Relaxed surfaces of Cu5Sn4 (C2)

Miller indices refer to the conventional cell with roughly a = 12.7 Å, b = 7.3 Å, c = 10.1 Å, beta = 90.7°. A slab's termination, or an adsorbate's site, needn't be the most stable one. Unless it was free, the lattice is the bulk crystal's, which may come from another functional.

A (100) slab (30 Cu and 24 Sn atoms), relaxed in r2SCAN with the first 27 atoms held:
54
Lattice="7.3191 0 0 0 10.1615 0 0 0 25.1652" pbc="T T F"
Sn 0.007 2.689 5.755
Sn 7.314 7.411 5.94
Sn 2.639 0.021 6.015
Sn 2.429 5.111 6.063
Cu 4.87 6.321 6.098
Cu 5.066 8.932 6.092
Cu 0.018 10.116 6.055
Cu 5.051 1.255 6.222
Cu 4.895 3.845 6.255
Sn 3.558 7.691 7.849
Cu 1.023 1.308 8.029
Sn 3.402 2.509 7.986
Cu 1.077 3.842 8.097
Cu 1.155 8.893 8.108
Cu 6.077 2.587 8.193
Sn 6.095 5.303 8.17
Cu 1.195 6.374 8.193
Sn 6.03 10.007 8.339
Sn 2.304 0.227 10.083
Cu 4.879 3.868 10.145
Cu 4.829 1.319 10.243
Sn 2.368 4.92 10.213
Cu 4.723 6.377 10.221
Cu 2.364 7.647 10.192
Sn 7.072 7.676 10.265
Cu 4.678 8.929 10.313
Sn 0.011 2.574 10.432
Sn 3.709 2.762 12.2
Cu 1.193 6.379 12.266
Cu 1.299 8.942 12.271
Cu 3.621 0.044 12.369
Sn 6.239 0.07 12.382
Sn 6.058 5.128 12.365
Cu 1.307 1.325 12.463
Cu 1.203 3.878 12.462
Sn 3.69 7.487 12.454
Sn 7.22 7.703 14.202
Cu 4.68 1.334 14.429
Sn 7.018 2.597 14.413
Cu 2.407 2.616 14.47
Cu 4.689 3.877 14.488
Sn 2.377 5.355 14.543
Cu 4.84 6.394 14.535
Cu 4.812 8.96 14.452
Sn 2.365 10.019 14.694
Cu 1.108 3.876 16.322
Cu 1.077 1.383 16.351
Cu 0.87 6.441 16.413
Cu 5.912 7.708 16.481
Cu 0.837 8.918 16.472
Sn 5.962 0.272 16.577
Sn 5.989 4.96 16.588
Sn 3.292 7.673 16.626
Sn 3.666 2.571 16.831

A (100) slab with O added as an adsorbate (30 Cu, 1 O and 24 Sn atoms), relaxed in r2SCAN with the first 27 atoms held:
55
Lattice="7.3191 0 0 0 10.1615 0 0 0 25.1652" pbc="T T F"
Sn 0.007 2.689 5.755
Sn 7.314 7.411 5.94
Sn 2.639 0.021 6.015
Sn 2.429 5.111 6.063
Cu 4.87 6.321 6.098
Cu 5.066 8.932 6.092
Cu 0.018 10.116 6.055
Cu 5.051 1.255 6.222
Cu 4.895 3.845 6.255
Sn 3.558 7.691 7.849
Cu 1.023 1.308 8.029
Sn 3.402 2.509 7.986
Cu 1.077 3.842 8.097
Cu 1.155 8.893 8.108
Cu 6.077 2.587 8.193
Sn 6.095 5.303 8.17
Cu 1.195 6.374 8.193
Sn 6.03 10.007 8.339
Sn 2.304 0.227 10.083
Cu 4.879 3.868 10.145
Cu 4.829 1.319 10.243
Sn 2.368 4.92 10.213
Cu 4.723 6.377 10.221
Cu 2.364 7.647 10.192
Sn 7.072 7.676 10.265
Cu 4.678 8.929 10.313
Sn 0.011 2.574 10.432
Sn 3.712 2.762 12.206
Cu 1.163 6.398 12.239
Cu 3.643 0.05 12.347
Cu 1.314 8.948 12.255
Sn 6.261 0.085 12.383
Cu 1.332 1.324 12.439
Cu 1.205 3.876 12.437
Sn 6.07 5.107 12.366
Sn 3.678 7.484 12.442
Sn 7.226 7.721 14.191
Sn 7.026 2.627 14.34
Cu 4.706 1.34 14.424
Sn 2.351 5.36 14.448
Cu 4.828 8.954 14.375
Cu 2.401 2.59 14.48
Cu 4.675 3.876 14.463
Cu 4.819 6.382 14.51
Sn 2.369 9.99 14.65
Cu 1.094 3.944 16.257
Cu 1.177 1.496 16.361
Cu 0.847 6.442 16.363
Cu 5.861 7.638 16.43
Cu 0.803 8.9 16.513
Sn 5.967 4.953 16.584
Sn 3.251 7.62 16.648
Sn 5.335 0.103 16.791
Sn 3.651 2.723 16.844
O 7.309 0.344 17.244
